Relaxed structures from a DFT study of interstitial Li at the quadruple Shockley stacking fault (4,4) on (0001) in SiC (P63mc); 4H polytype

They can include metastable forms, forms that only their symmetry keeps from distorting, and reference structures, such as a clean host or a free molecule. Many lattices were held, and may come from another functional. Learned potentials proposed many of the starting structures, and made any amorphous part.

A periodic cell with the fault and a point defect at one site (144 C, 1 Li and 144 Si atoms, charge +1), relaxed in r2SCAN:
289
Lattice="9.2277 -5.3276 0 0 10.6552 0 0 0 30.1986" pbc="T T T"
Si 4.618 -2.666 0.005
Si 7.694 -2.666 0.005
Si 0.004 -0.002 0.005
Si 3.08 -0.002 0.005
Si 6.156 -0.002 0.005
Si 1.542 2.662 0.005
Si 4.618 2.662 0.005
Si 7.694 2.662 0.005
Si 0.004 5.326 0.005
Si 3.08 5.326 0.005
Si 6.156 5.326 0.005
Si 1.542 7.989 0.005
C 4.617 -2.666 1.898
C 7.693 -2.666 1.898
C 0.004 -0.002 1.898
C 3.08 -0.002 1.898
C 6.156 -0.002 1.898
C 1.542 2.662 1.898
C 4.618 2.662 1.898
C 7.693 2.662 1.898
C 0.004 5.325 1.898
C 3.08 5.326 1.898
C 6.155 5.325 1.898
C 1.542 7.989 1.898
Si 6.156 -3.554 2.518
Si 1.542 -0.89 2.518
Si 4.618 -0.89 2.518
Si 7.694 -0.89 2.518
Si 0.004 1.774 2.518
Si 3.08 1.774 2.518
Si 6.156 1.774 2.518
Si 1.542 4.438 2.518
Si 4.617 4.437 2.518
Si 7.693 4.438 2.518
Si 0.004 7.101 2.518
Si 3.08 7.101 2.518
C 6.155 -3.554 4.407
C 1.542 -0.89 4.408
C 4.618 -0.89 4.408
C 7.694 -0.89 4.408
C 0.004 1.774 4.408
C 3.08 1.774 4.408
C 6.156 1.774 4.407
C 1.542 4.438 4.408
C 4.617 4.438 4.407
C 7.693 4.438 4.408
C 0.004 7.102 4.407
C 3.079 7.102 4.408
Si 7.693 -4.441 5.033
Si 3.08 -1.777 5.033
Si 6.156 -1.778 5.033
Si 1.542 0.886 5.033
Si 4.618 0.886 5.033
Si 7.694 0.886 5.032
Si 0.004 3.55 5.033
Si 3.08 3.55 5.033
Si 6.155 3.55 5.033
Si 1.541 6.214 5.033
Si 4.617 6.214 5.032
Si 0.004 8.878 5.033
C 7.693 -4.442 6.93
C 3.08 -1.777 6.929
C 6.156 -1.778 6.929
C 1.541 0.886 6.931
C 4.617 0.886 6.931
C 7.694 0.886 6.929
C 0.003 3.55 6.931
C 3.079 3.55 6.931
C 6.155 3.549 6.929
C 1.541 6.214 6.93
C 4.616 6.214 6.929
C 0.003 8.878 6.929
Si 1.541 -0.89 7.546
Si 4.619 -0.89 7.546
Si 7.693 -0.889 7.546
Si 0.003 1.774 7.546
Si 3.079 1.774 7.546
Si 6.156 1.773 7.546
Si 1.541 4.438 7.546
Si 4.618 4.438 7.546
Si 7.692 4.437 7.546
Si 0.003 7.103 7.545
Si 3.079 7.103 7.546
Si 6.154 7.101 7.546
C 1.541 -0.89 9.441
C 4.62 -0.891 9.439
C 7.693 -0.89 9.441
C 0.002 1.773 9.443
C 3.08 1.773 9.443
C 6.158 1.772 9.439
C 1.541 4.439 9.443
C 4.617 4.438 9.441
C 7.69 4.436 9.439
C 0.003 7.105 9.439
C 3.079 7.105 9.439
C 6.152 7.1 9.439
Si 4.617 -2.665 10.061
Si 7.686 -2.667 10.052
Si 3.083 -0.007 10.052
Si 6.155 -0.002 10.062
Si 1.541 2.662 10.051
Si 4.624 2.661 10.052
Si 7.693 2.662 10.061
Si 0.001 5.332 10.052
Si 3.081 5.332 10.052
Si 6.155 5.326 10.062
Si 9.226 5.321 10.052
Si 1.541 7.99 10.062
C 7.675 -2.669 11.948
C 3.09 -0.014 11.948
C 9.225 0.015 11.948
C 4.634 2.659 11.948
C 3.085 5.343 11.948
C 9.219 5.313 11.948
C 4.616 -2.666 11.956
C 6.154 -0.001 11.958
C 1.54 2.663 11.952
C 7.693 2.662 11.956
C 6.156 5.327 11.958
C 1.541 7.988 11.958
Si 9.17 -1.743 12.534
Si 1.541 0.818 12.534
Si 3.138 3.585 12.534
Si 6.144 -1.775 12.584
Si 4.62 0.885 12.582
Si 7.685 0.894 12.584
Si 6.165 3.552 12.583
Si 1.541 6.218 12.583
Si 4.624 6.222 12.584
Si 7.69 6.212 12.583
Si 0 8.867 12.583
Si 3.082 8.868 12.584
Li 1.54 2.662 13.844
C 3.081 -1.772 14.473
C 6.157 -1.782 14.473
C 9.226 -1.775 14.477
C 1.54 0.882 14.476
C 4.633 0.877 14.473
C 7.698 0.886 14.473
C 6.152 3.545 14.472
C 3.083 3.553 14.476
C 1.54 6.234 14.474
C 4.611 6.214 14.473
C 7.675 6.204 14.474
C 0 8.883 14.472
Si 4.623 -0.897 15.114
Si 7.684 -0.885 15.114
Si 6.164 1.772 15.114
Si 9.226 1.784 15.114
Si 4.624 4.442 15.114
Si 7.686 4.43 15.114
Si 3.082 7.112 15.114
Si 6.144 7.1 15.114
Si 1.541 9.757 15.113
Si 9.171 -3.587 15.161
Si 3.138 1.74 15.16
Si 1.54 4.507 15.161
C 9.224 -3.556 17.022
C 1.54 -0.888 17
C 4.618 -0.89 17.002
C 7.693 -0.89 17
C 3.084 1.771 17.021
C 6.155 1.773 17.002
C 1.54 4.445 17.022
C 4.615 4.438 17
C 7.69 4.437 17.002
C 0.003 7.104 17.002
C 3.078 7.104 17.002
C 6.153 7.101 17.002
Si 3.08 -1.776 17.635
Si 6.154 -1.779 17.635
Si 9.224 -1.774 17.643
Si 1.54 0.88 17.643
Si 4.626 0.881 17.646
Si 7.693 0.887 17.635
Si 6.154 3.549 17.635
Si 3.083 3.553 17.643
Si 1.54 6.226 17.646
Si 4.615 6.215 17.635
Si 7.682 6.208 17.646
Si 0.001 8.879 17.635
C 3.078 -1.776 19.515
C 6.155 -1.778 19.515
C 1.54 0.886 19.518
C 4.619 0.885 19.521
C 7.693 0.886 19.515
C 6.153 3.55 19.515
C 0.002 3.55 19.518
C 3.079 3.55 19.518
C 1.54 6.217 19.521
C 4.616 6.214 19.515
C 7.689 6.212 19.521
C 0.002 8.879 19.515
Si 4.616 -2.665 20.148
Si 7.692 2.662 20.148
Si 7.691 -2.666 20.151
Si 3.079 -0.002 20.151
Si 6.156 -0.003 20.151
Si 1.54 2.662 20.151
Si 4.618 2.662 20.151
Si 0.002 5.328 20.151
Si 3.079 5.327 20.151
Si 6.152 5.325 20.151
Si 1.54 7.993 20.151
Si 0.001 10.653 20.151
C 4.617 -2.665 22.029
C 7.692 -2.665 22.031
C 0.002 -0.002 22.031
C 3.079 -0.002 22.031
C 6.155 -0.002 22.031
C 1.541 2.662 22.03
C 4.617 2.662 22.031
C 7.693 2.662 22.029
C 0.003 5.326 22.031
C 3.079 5.326 22.031
C 6.153 5.326 22.031
C 1.541 7.991 22.031
Si 6.154 -3.553 22.661
Si 1.541 -0.889 22.662
Si 4.617 -0.889 22.661
Si 7.693 -0.889 22.661
Si 0.003 1.774 22.661
Si 3.079 1.774 22.661
Si 6.155 1.774 22.66
Si 1.541 4.438 22.661
Si 4.616 4.438 22.662
Si 7.692 4.438 22.66
Si 0.003 7.103 22.661
Si 3.079 7.103 22.66
C 6.155 -3.553 24.542
C 1.541 -0.889 24.543
C 4.617 -0.89 24.542
C 7.693 -0.89 24.542
C 0.003 1.774 24.542
C 3.079 1.774 24.542
C 6.155 1.774 24.542
C 1.541 4.438 24.542
C 4.617 4.438 24.543
C 7.693 4.438 24.542
C 0.003 7.102 24.542
C 3.079 7.102 24.542
Si 7.693 -4.441 25.175
Si 3.079 -1.777 25.175
Si 6.155 -1.777 25.175
Si 1.541 0.886 25.175
Si 4.617 0.886 25.175
Si 7.693 0.886 25.175
Si 0.003 3.55 25.176
Si 3.079 3.55 25.176
Si 6.155 3.55 25.175
Si 1.541 6.214 25.175
Si 4.617 6.214 25.176
Si 0.003 8.878 25.175
C 7.693 -4.442 27.064
C 3.079 -1.778 27.065
C 6.155 -1.778 27.065
C 1.541 0.886 27.065
C 4.617 0.886 27.065
C 7.693 0.886 27.065
C 0.003 3.55 27.065
C 3.079 3.55 27.065
C 6.155 3.55 27.065
C 1.542 6.214 27.064
C 4.617 6.214 27.065
C 0.003 8.877 27.065
Si 6.156 -3.554 27.689
Si 1.541 -0.89 27.689
Si 4.617 -0.89 27.689
Si 7.693 -0.89 27.689
Si 0.003 1.774 27.689
Si 3.079 1.774 27.689
Si 6.155 1.774 27.689
Si 1.541 4.438 27.689
Si 4.617 4.438 27.689
Si 7.693 4.438 27.689
Si 0.004 7.101 27.689
Si 3.079 7.102 27.689
C 6.156 -3.554 29.574
C 1.542 -0.89 29.574
C 4.618 -0.89 29.574
C 7.694 -0.89 29.574
C 0.004 1.774 29.574
C 3.08 1.774 29.574
C 6.156 1.774 29.574
C 1.542 4.438 29.574
C 4.618 4.438 29.574
C 7.694 4.438 29.574
C 0.004 7.101 29.574
C 3.08 7.102 29.574

A periodic cell with the fault and a point defect at one site (144 C, 1 Li and 144 Si atoms, charge +1), relaxed in r2SCAN:
289
Lattice="9.2277 -5.3276 0 0 10.6552 0 0 0 30.1986" pbc="T T T"
Si 7.681 -2.66 0.018
Si 6.161 -0.002 0.018
Si 9.223 0.01 0.018
Si 4.62 2.668 0.018
Si 7.682 2.655 0.018
Si 3.079 5.337 0.018
Si 6.141 5.325 0.018
Si 1.537 7.982 0.018
Si 4.62 7.983 0.018
Si 3.134 -0.035 0.064
Si 1.537 2.732 0.064
Si 9.167 5.293 0.064
C 4.615 -2.664 1.906
C 7.69 -2.664 1.904
C 3.081 -0.003 1.925
C 6.153 -0.001 1.906
C 1.537 2.671 1.925
C 4.612 2.663 1.904
C 7.687 2.663 1.906
C 0 5.33 1.906
C 3.075 5.33 1.906
C 6.15 5.326 1.906
C 9.221 5.324 1.925
C 1.537 7.993 1.904
Si 9.222 -3.549 2.547
Si 4.624 -0.894 2.55
Si 7.691 -0.887 2.539
Si 3.081 1.779 2.547
Si 6.151 1.774 2.539
Si 9.226 1.777 2.539
Si 4.612 4.441 2.539
Si 1.537 4.452 2.55
Si 3.077 7.105 2.539
Si 6.151 7.102 2.539
Si 1.537 9.761 2.547
Si 7.679 4.434 2.55
C 6.152 -3.552 4.418
C 1.538 -0.888 4.422
C 4.616 -0.889 4.424
C 7.69 -0.888 4.418
C -0.001 1.777 4.422
C 3.076 1.777 4.421
C 6.151 1.776 4.418
C 1.538 4.443 4.424
C 4.613 4.44 4.418
C 7.687 4.439 4.424
C 0 7.105 4.418
C 3.076 7.105 4.418
Si 7.688 -4.44 5.059
Si 3.077 -1.776 5.059
Si 6.154 -1.777 5.059
Si 1.538 0.888 5.058
Si 4.615 0.888 5.059
Si 7.69 0.889 5.056
Si 0 3.554 5.059
Si 3.076 3.554 5.059
Si 6.149 3.551 5.059
Si 9.226 3.551 5.059
Si 1.538 6.219 5.059
Si 4.614 6.216 5.056
C 7.69 -4.439 6.944
C 3.076 -1.775 6.944
C 6.153 -1.775 6.944
C 1.538 0.889 6.943
C 4.614 0.889 6.944
C 7.69 0.889 6.942
C 0 3.553 6.944
C 3.076 3.553 6.944
C 6.151 3.552 6.944
C 1.538 6.217 6.944
C 4.614 6.216 6.942
C 0 8.88 6.944
Si 6.152 -3.551 7.573
Si 1.538 -0.887 7.573
Si 4.615 -0.887 7.573
Si 7.69 -0.887 7.573
Si 0 1.777 7.573
Si 3.076 1.777 7.573
Si 6.152 1.776 7.573
Si 1.538 4.441 7.573
Si 4.614 4.441 7.573
Si 7.69 4.44 7.573
Si 0 7.104 7.573
Si 3.077 7.104 7.573
C 6.152 -3.551 9.454
C 1.539 -0.887 9.454
C 4.615 -0.887 9.454
C 7.691 -0.887 9.454
C 0.001 1.777 9.454
C 3.077 1.777 9.454
C 6.153 1.777 9.454
C 1.539 4.441 9.454
C 4.614 4.441 9.454
C 7.69 4.441 9.454
C 0.001 7.105 9.454
C 3.077 7.105 9.454
Si 4.615 -2.663 10.083
Si 7.691 -2.663 10.083
Si 0.001 0.001 10.083
Si 3.077 0.001 10.083
Si 6.153 0.001 10.083
Si 1.539 2.665 10.083
Si 4.615 2.665 10.083
Si 7.69 2.665 10.083
Si 0.001 5.329 10.083
Si 3.077 5.329 10.083
Si 6.153 5.329 10.083
Si 1.539 7.993 10.083
C 4.615 -2.662 11.967
C 7.691 -2.662 11.967
C 0.001 0.001 11.967
C 3.077 0.001 11.967
C 6.153 0.001 11.967
C 1.539 2.665 11.967
C 4.615 2.665 11.967
C 7.691 2.665 11.967
C 0.001 5.329 11.967
C 3.077 5.329 11.967
C 6.153 5.329 11.967
C 1.539 7.993 11.967
Si 7.691 -4.438 12.593
Si 3.077 -1.775 12.593
Si 6.153 -1.775 12.593
Si 1.539 0.889 12.593
Si 4.615 0.889 12.593
Si 7.691 0.889 12.593
Si 0.001 3.553 12.593
Si 3.077 3.553 12.593
Si 6.153 3.553 12.593
Si 1.539 6.217 12.593
Si 4.615 6.217 12.593
Si 0.001 8.881 12.593
C 7.691 -4.438 14.479
C 3.077 -1.774 14.479
C 6.153 -1.774 14.479
C 1.539 0.889 14.479
C 4.615 0.889 14.479
C 7.691 0.889 14.479
C 0.002 3.553 14.479
C 3.077 3.553 14.479
C 6.153 3.553 14.479
C 1.54 6.217 14.479
C 4.615 6.217 14.479
C 0.001 8.881 14.479
Si 6.153 -3.55 15.108
Si 1.539 -0.886 15.108
Si 4.615 -0.887 15.108
Si 7.691 -0.887 15.108
Si 0.001 1.777 15.108
Si 3.077 1.777 15.108
Si 6.153 1.777 15.108
Si 1.539 4.441 15.108
Si 4.615 4.441 15.108
Si 7.691 4.441 15.108
Si 0.002 7.105 15.108
Si 3.077 7.105 15.108
C 6.154 -3.551 17.001
C 1.54 -0.887 17.001
C 4.615 -0.887 17.001
C 7.691 -0.887 17.001
C 0.002 1.777 17.001
C 3.077 1.777 17.001
C 6.153 1.777 17.001
C 1.54 4.441 17.001
C 4.615 4.441 17.001
C 7.691 4.441 17.001
C 0.002 7.105 17.001
C 3.077 7.105 17.001
Si 7.691 -4.438 17.621
Si 3.077 -1.775 17.621
Si 6.154 -1.775 17.621
Si 1.539 0.889 17.622
Si 4.615 0.889 17.621
Si 7.691 0.889 17.621
Si 0.002 3.553 17.621
Si 3.077 3.553 17.621
Si 6.153 3.553 17.621
Si 1.539 6.217 17.621
Si 4.615 6.217 17.621
Si 0.002 8.881 17.621
C 7.691 -4.439 19.511
C 3.077 -1.775 19.511
C 6.153 -1.775 19.511
C 1.539 0.889 19.512
C 4.615 0.889 19.511
C 7.691 0.889 19.511
C 0.001 3.552 19.511
C 3.077 3.552 19.511
C 6.153 3.553 19.511
C 1.539 6.216 19.511
C 4.615 6.216 19.511
C 0.001 8.88 19.511
Si 4.615 -2.663 20.131
Si 7.691 -2.663 20.132
Si 0.001 0.001 20.132
Si 3.077 0.001 20.132
Si 6.153 0.001 20.131
Si 1.539 2.665 20.132
Si 4.615 2.665 20.132
Si 7.691 2.665 20.131
Si 0.001 5.328 20.131
Si 3.077 5.328 20.131
Si 6.153 5.329 20.131
Si 1.539 7.992 20.132
C 4.614 -2.664 22.024
C 7.691 -2.663 22.025
C 0.001 0 22.026
C 3.077 0 22.026
C 6.153 0.001 22.024
C 1.539 2.664 22.026
C 4.615 2.664 22.025
C 7.691 2.664 22.024
C 0.001 5.328 22.024
C 3.077 5.328 22.024
C 6.153 5.329 22.024
C 1.539 7.992 22.025
Si 6.152 -3.551 22.642
Si 1.539 -0.888 22.643
Si 4.616 -0.888 22.641
Si 7.69 -0.887 22.642
Si 0 1.776 22.643
Si 3.077 1.776 22.643
Si 6.154 1.777 22.642
Si 1.539 4.441 22.641
Si 4.616 4.441 22.642
Si 7.69 4.439 22.641
Si 0.001 7.103 22.642
Si 3.077 7.103 22.642
C 6.15 -3.551 24.535
C 9.227 -3.551 24.541
C 4.616 -0.889 24.535
C 7.688 -0.887 24.535
C 3.077 1.777 24.541
C 6.154 1.777 24.535
C 1.538 4.442 24.535
C 4.616 4.441 24.535
C 7.688 4.439 24.535
C 0 7.101 24.535
C 3.076 7.101 24.535
C 1.538 9.766 24.541
Si 6.153 -1.776 25.162
Si 9.226 -1.769 25.153
Si 1.538 0.888 25.153
Si 4.621 0.886 25.153
Si 7.69 0.888 25.162
Si 9.222 3.547 25.153
Si 3.078 3.559 25.153
Si 6.151 3.551 25.162
Si 1.538 6.217 25.162
Si 4.614 6.216 25.162
Si 7.683 6.213 25.153
Si 3.082 8.874 25.153
C 6.151 -1.776 27.063
C 9.222 -1.759 27.053
C 1.537 0.887 27.057
C 4.631 0.884 27.053
C 7.689 0.887 27.061
C 9.215 3.538 27.053
C 3.081 3.568 27.053
C 6.152 3.552 27.063
C 1.538 6.215 27.063
C 4.613 6.215 27.061
C 7.672 6.211 27.053
C 3.088 8.866 27.053
Si 9.168 -3.518 27.635
Si 3.134 1.809 27.635
Si 1.537 9.698 27.635
Si 4.617 -0.89 27.686
Si 7.682 -0.88 27.687
Si 6.162 1.778 27.687
Si 9.224 1.765 27.687
Si 1.538 4.444 27.686
Si 4.62 4.447 27.687
Si 7.686 4.437 27.685
Si 3.079 7.093 27.687
Si 6.141 7.105 27.687
Li 1.536 0.886 28.948
C 9.222 -3.55 29.577
C 4.63 -0.898 29.576
C 7.695 -0.888 29.575
C 3.079 1.778 29.577
C 6.148 1.771 29.575
C 9.224 1.78 29.575
C 4.607 4.439 29.575
C 7.671 4.429 29.576
C 1.537 4.459 29.576
C 3.078 7.108 29.575
C 6.154 7.098 29.575
C 1.537 9.761 29.577

A periodic cell with the fault and a point defect at one site (144 C, 1 Li and 144 Si atoms, charge +1), relaxed in r2SCAN:
289
Lattice="9.2277 -5.3276 0 0 10.6552 0 0 0 30.1986" pbc="T T T"
Si 4.615 -2.665 0.009
Si 7.691 -2.665 0.009
Si 0.001 -0.001 0.009
Si 3.077 -0.001 0.009
Si 6.153 -0.001 0.009
Si 1.539 2.663 0.009
Si 4.615 2.663 0.008
Si 7.69 2.663 0.009
Si 0.001 5.327 0.009
Si 3.077 5.327 0.009
Si 6.153 5.327 0.009
Si 1.539 7.991 0.008
C 4.615 -2.665 1.902
C 7.691 -2.665 1.902
C 0.001 -0.001 1.902
C 3.077 -0.001 1.902
C 6.153 -0.001 1.902
C 1.539 2.663 1.902
C 4.615 2.663 1.902
C 7.691 2.663 1.902
C 0.001 5.327 1.902
C 3.077 5.327 1.902
C 6.153 5.327 1.902
C 1.539 7.991 1.902
Si 6.153 -3.553 2.522
Si 1.539 -0.889 2.522
Si 4.615 -0.889 2.522
Si 7.691 -0.889 2.522
Si 0.001 1.775 2.522
Si 3.077 1.775 2.522
Si 6.153 1.775 2.522
Si 1.539 4.439 2.522
Si 4.615 4.439 2.522
Si 7.691 4.439 2.522
Si 0.001 7.103 2.522
Si 3.077 7.103 2.522
C 6.153 -3.553 4.411
C 1.539 -0.889 4.412
C 4.615 -0.889 4.411
C 7.691 -0.889 4.411
C 0.001 1.775 4.412
C 3.076 1.775 4.411
C 6.152 1.775 4.411
C 1.539 4.439 4.411
C 4.615 4.439 4.411
C 7.691 4.439 4.412
C 0.001 7.103 4.411
C 3.077 7.103 4.411
Si 7.691 -4.441 5.037
Si 3.077 -1.777 5.037
Si 6.153 -1.777 5.036
Si 1.539 0.887 5.037
Si 4.614 0.887 5.036
Si 7.691 0.887 5.036
Si 0.001 3.551 5.037
Si 3.076 3.551 5.036
Si 6.153 3.551 5.037
Si 1.539 6.215 5.036
Si 4.615 6.215 5.036
Si 0.001 8.879 5.037
C 7.691 -4.441 6.935
C 3.077 -1.777 6.934
C 6.153 -1.777 6.933
C 1.539 0.887 6.935
C 4.614 0.887 6.933
C 7.69 0.888 6.933
C 0.001 3.551 6.934
C 3.076 3.551 6.933
C 6.152 3.551 6.934
C 1.539 6.215 6.933
C 4.615 6.214 6.933
C 0.001 8.879 6.935
Si 6.152 -3.552 7.55
Si 4.616 -0.889 7.55
Si 7.69 -0.887 7.55
Si 3.077 1.775 7.55
Si 6.151 1.774 7.55
Si 1.539 4.44 7.55
Si 4.613 4.438 7.55
Si 0.001 7.102 7.55
Si 3.078 7.102 7.55
Si 1.539 -0.889 7.55
Si 0.001 1.775 7.55
Si 7.69 4.439 7.55
C 6.152 -3.552 9.445
C 1.54 -0.889 9.448
C 4.617 -0.89 9.443
C 7.69 -0.885 9.443
C 0.001 1.776 9.448
C 3.077 1.775 9.445
C 6.15 1.774 9.443
C 1.538 4.442 9.443
C 4.612 4.437 9.443
C 7.689 4.438 9.448
C 0.001 7.102 9.445
C 3.079 7.101 9.443
Si 4.614 -2.665 10.066
Si 7.688 -2.658 10.057
Si 0.001 -0.001 10.057
Si 3.083 -0.002 10.057
Si 6.152 -0.001 10.065
Si 1.541 2.669 10.057
Si 4.614 2.663 10.066
Si 7.686 2.658 10.057
Si 0.001 5.327 10.066
Si 3.077 5.327 10.065
Si 6.146 5.326 10.057
Si 1.543 7.986 10.057
C 4.613 -2.664 11.962
C 7.684 -2.648 11.952
C 0.001 0 11.959
C 3.093 -0.004 11.952
C 6.152 -0.001 11.96
C 1.544 2.68 11.952
C 4.615 2.664 11.962
C 7.679 2.65 11.952
C 0 5.326 11.962
C 3.076 5.327 11.96
C 6.135 5.324 11.953
C 1.55 7.978 11.952
Si 7.631 -4.406 12.54
Si 1.598 0.922 12.54
Si 0 8.81 12.539
Si 3.08 -1.778 12.587
Si 6.145 -1.768 12.588
Si 4.625 0.89 12.588
Si 7.687 0.877 12.588
Si 6.149 3.549 12.587
Si 0 3.555 12.587
Si 3.084 3.559 12.588
Si 1.542 6.205 12.587
Si 4.604 6.218 12.588
Li 0.001 -0.001 13.856
C 7.685 -4.437 14.482
C 3.093 -1.786 14.478
C 6.158 -1.776 14.477
C 1.543 0.89 14.482
C 4.611 0.883 14.477
C 7.688 0.892 14.477
C 6.135 3.541 14.478
C 0 3.571 14.478
C 3.071 3.551 14.477
C 1.541 6.22 14.477
C 4.617 6.21 14.477
C 0 8.874 14.482
Si 6.144 -3.547 15.118
Si 4.625 -0.89 15.118
Si 7.687 -0.878 15.118
Si 3.084 1.78 15.118
Si 6.146 1.767 15.118
Si 1.542 4.449 15.118
Si 4.604 4.438 15.118
Si 0 7.094 15.118
Si 3.083 7.095 15.118
Si 1.598 -0.923 15.166
Si 0 1.845 15.166
Si 7.63 4.405 15.166
C 6.153 -3.552 17.005
C 1.544 -0.892 17.027
C 4.616 -0.889 17.006
C 7.691 -0.886 17.006
C 0 1.783 17.027
C 3.076 1.775 17.005
C 6.15 1.775 17.006
C 1.538 4.441 17.006
C 4.613 4.438 17.006
C 7.684 4.436 17.027
C 0 7.104 17.005
C 3.078 7.103 17.006
Si 7.685 -4.437 17.648
Si 6.154 -1.775 17.639
Si 1.544 0.891 17.648
Si 4.614 0.886 17.64
Si 7.689 0.889 17.639
Si 3.075 3.552 17.64
Si 1.54 6.216 17.639
Si 4.614 6.213 17.639
Si 0 8.873 17.648
Si 3.087 -1.782 17.651
Si 6.142 3.545 17.651
Si 0 3.564 17.651
C 7.69 -4.44 19.523
C 3.079 -1.778 19.525
C 6.153 -1.777 19.519
C 1.539 0.888 19.523
C 4.614 0.887 19.519
C 7.69 0.888 19.519
C 6.149 3.55 19.525
C 0.001 3.555 19.525
C 3.076 3.551 19.519
C 1.539 6.216 19.519
C 4.615 6.215 19.519
C 0.001 8.878 19.523
Si 4.617 -2.666 20.155
Si 7.69 -2.663 20.155
Si 0.001 0 20.155
Si 3.078 -0.001 20.155
Si 6.152 0 20.152
Si 1.539 2.665 20.155
Si 4.612 2.662 20.155
Si 7.689 2.662 20.155
Si 0.001 5.33 20.155
Si 3.076 5.327 20.152
Si 6.151 5.327 20.155
Si 1.54 7.99 20.155
C 4.616 -2.665 22.034
C 7.69 -2.664 22.034
C 0.001 -0.001 22.034
C 3.077 -0.001 22.034
C 6.152 -0.001 22.033
C 1.539 2.664 22.034
C 4.613 2.663 22.035
C 7.69 2.663 22.034
C 0.001 5.328 22.035
C 3.077 5.327 22.033
C 6.152 5.327 22.034
C 1.539 7.991 22.034
Si 6.153 -3.552 22.665
Si 1.539 -0.889 22.664
Si 4.615 -0.889 22.664
Si 7.69 -0.888 22.664
Si 0.001 1.776 22.665
Si 3.076 1.775 22.665
Si 6.152 1.775 22.664
Si 1.539 4.44 22.664
Si 4.614 4.439 22.664
Si 7.69 4.439 22.664
Si 0.001 7.104 22.665
Si 3.077 7.103 22.664
C 6.153 -3.552 24.546
C 1.539 -0.889 24.546
C 4.615 -0.889 24.545
C 7.69 -0.888 24.545
C 0.001 1.775 24.546
C 3.076 1.775 24.546
C 6.152 1.775 24.545
C 1.539 4.439 24.545
C 4.614 4.439 24.545
C 7.69 4.439 24.546
C 0.001 7.103 24.546
C 3.077 7.103 24.545
Si 7.69 -4.44 25.179
Si 3.077 -1.777 25.179
Si 6.153 -1.776 25.179
Si 1.539 0.887 25.179
Si 4.614 0.887 25.179
Si 7.69 0.887 25.179
Si 0.001 3.551 25.179
Si 3.076 3.551 25.179
Si 6.152 3.551 25.179
Si 1.539 6.215 25.179
Si 4.615 6.215 25.179
Si 0.001 8.879 25.179
C 7.69 -4.441 27.068
C 3.077 -1.777 27.068
C 6.153 -1.777 27.068
C 1.539 0.887 27.068
C 4.614 0.887 27.068
C 7.69 0.887 27.068
C 0.001 3.551 27.068
C 3.076 3.551 27.068
C 6.152 3.551 27.068
C 1.539 6.215 27.068
C 4.615 6.215 27.068
C 0.001 8.879 27.068
Si 6.152 -3.553 27.693
Si 1.539 -0.889 27.693
Si 4.615 -0.889 27.693
Si 7.69 -0.889 27.693
Si 0.001 1.775 27.693
Si 3.077 1.775 27.693
Si 6.152 1.775 27.693
Si 1.539 4.439 27.693
Si 4.614 4.439 27.693
Si 7.69 4.439 27.693
Si 0.001 7.103 27.693
Si 3.077 7.103 27.693
C 6.153 -3.553 29.578
C 1.539 -0.889 29.578
C 4.615 -0.889 29.578
C 7.691 -0.889 29.578
C 0.001 1.775 29.578
C 3.077 1.775 29.578
C 6.153 1.775 29.578
C 1.539 4.439 29.578
C 4.615 4.439 29.578
C 7.691 4.439 29.578
C 0.001 7.103 29.578
C 3.077 7.103 29.578
